Relaxed surfaces of HfSnSe (P4/nmm)

Miller indices refer to the conventional cell with roughly a = 3.9 Å, c = 8.1 Å. A slab's termination, or an adsorbate's site, needn't be the most stable one. Unless it was free, the lattice is the bulk crystal's, which may come from another functional.

A (001) slab (4 Hf, 4 Se and 4 Sn atoms), relaxed in r2SCAN:
12
Lattice="3.9571 0 0 0 3.9571 0 0 0 29.6612" pbc="T T F"
Se 2.968 2.968 7.395
Hf 0.989 0.989 8.389
Sn 2.968 0.989 10.669
Sn 0.989 2.968 10.669
Hf 2.968 2.968 12.996
Se 0.989 0.989 13.852
Se 2.968 2.968 15.809
Hf 0.989 0.989 16.665
Sn 2.968 0.989 18.992
Sn 0.989 2.968 18.992
Hf 2.968 2.968 21.272
Se 0.989 0.989 22.266

A (001) slab with H added as an adsorbate (1 H, 16 Hf, 16 Se and 16 Sn atoms), relaxed in r2SCAN with the first 24 atoms held:
49
Lattice="7.9141 0 0 0 7.9141 0 0 0 29.6612" pbc="T T F"
Se 2.968 2.968 6.145
Se 6.925 2.968 6.145
Se 2.968 6.925 6.145
Se 6.925 6.925 6.145
Hf 0.989 0.989 7.139
Hf 4.946 0.989 7.139
Hf 0.989 4.946 7.139
Hf 4.946 4.946 7.139
Sn 2.968 0.989 9.419
Sn 6.925 0.989 9.419
Sn 0.989 2.968 9.419
Sn 4.946 2.968 9.419
Sn 2.968 4.946 9.419
Sn 6.925 4.946 9.419
Sn 0.989 6.925 9.419
Sn 4.946 6.925 9.419
Hf 2.968 2.968 11.746
Hf 6.925 2.968 11.746
Hf 2.968 6.925 11.746
Hf 6.925 6.925 11.746
Se 0.989 0.989 12.602
Se 4.946 0.989 12.602
Se 0.989 4.946 12.602
Se 4.946 4.946 12.602
Se 2.968 2.968 14.564
Se 6.924 2.968 14.554
Se 2.968 6.925 14.554
Se 6.925 6.925 14.556
Hf 0.998 0.997 15.416
Hf 4.937 0.999 15.416
Hf 0.998 4.939 15.416
Hf 4.937 4.937 15.416
Sn 6.924 0.994 17.73
Sn 6.924 4.941 17.73
Sn 0.994 6.925 17.732
Sn 4.941 6.925 17.729
Sn 2.967 0.991 17.768
Sn 0.991 2.968 17.766
Sn 4.944 2.968 17.77
Sn 2.967 4.944 17.768
Hf 6.921 6.925 20.032
Hf 6.93 2.968 20.059
Hf 2.974 6.925 20.059
Hf 2.964 2.968 20.161
Se 0.914 0.922 21.019
Se 5.015 0.914 21.019
Se 0.914 5.014 21.019
Se 5.015 5.022 21.019
H 2.969 2.968 21.97

A (001) slab with H added as an adsorbate (1 H, 16 Hf, 16 Se and 16 Sn atoms), relaxed in r2SCAN with the first 24 atoms held:
49
Lattice="7.9141 0 0 0 7.9141 0 0 0 29.6612" pbc="T T F"
Se 2.968 2.968 6.145
Se 6.925 2.968 6.145
Se 2.968 6.925 6.145
Se 6.925 6.925 6.145
Hf 0.989 0.989 7.139
Hf 4.946 0.989 7.139
Hf 0.989 4.946 7.139
Hf 4.946 4.946 7.139
Sn 2.968 0.989 9.419
Sn 6.925 0.989 9.419
Sn 0.989 2.968 9.419
Sn 4.946 2.968 9.419
Sn 2.968 4.946 9.419
Sn 6.925 4.946 9.419
Sn 0.989 6.925 9.419
Sn 4.946 6.925 9.419
Hf 2.968 2.968 11.746
Hf 6.925 2.968 11.746
Hf 2.968 6.925 11.746
Hf 6.925 6.925 11.746
Se 0.989 0.989 12.602
Se 4.946 0.989 12.602
Se 0.989 4.946 12.602
Se 4.946 4.946 12.602
Se 2.976 2.966 14.558
Se 6.916 2.966 14.558
Se 2.97 6.931 14.562
Se 6.923 6.931 14.562
Hf 0.989 0.942 15.412
Hf 4.946 1.003 15.442
Hf 4.946 4.94 15.421
Hf 0.989 5.016 15.386
Sn 0.989 3.006 17.572
Sn 2.989 4.955 17.743
Sn 6.904 4.955 17.743
Sn 2.935 0.986 17.805
Sn 6.958 0.986 17.805
Sn 4.946 2.946 17.799
Sn 0.989 6.901 17.803
Sn 4.946 6.951 17.753
Hf 2.777 3.024 19.996
Hf 7.115 3.024 19.996
H 0.989 2.283 20.051
Hf 3.006 6.869 20.138
Hf 6.886 6.869 20.138
Se 4.946 0.883 21.032
Se 0.989 4.764 21.058
Se 4.946 4.995 21.062
Se 0.989 0.189 21.435
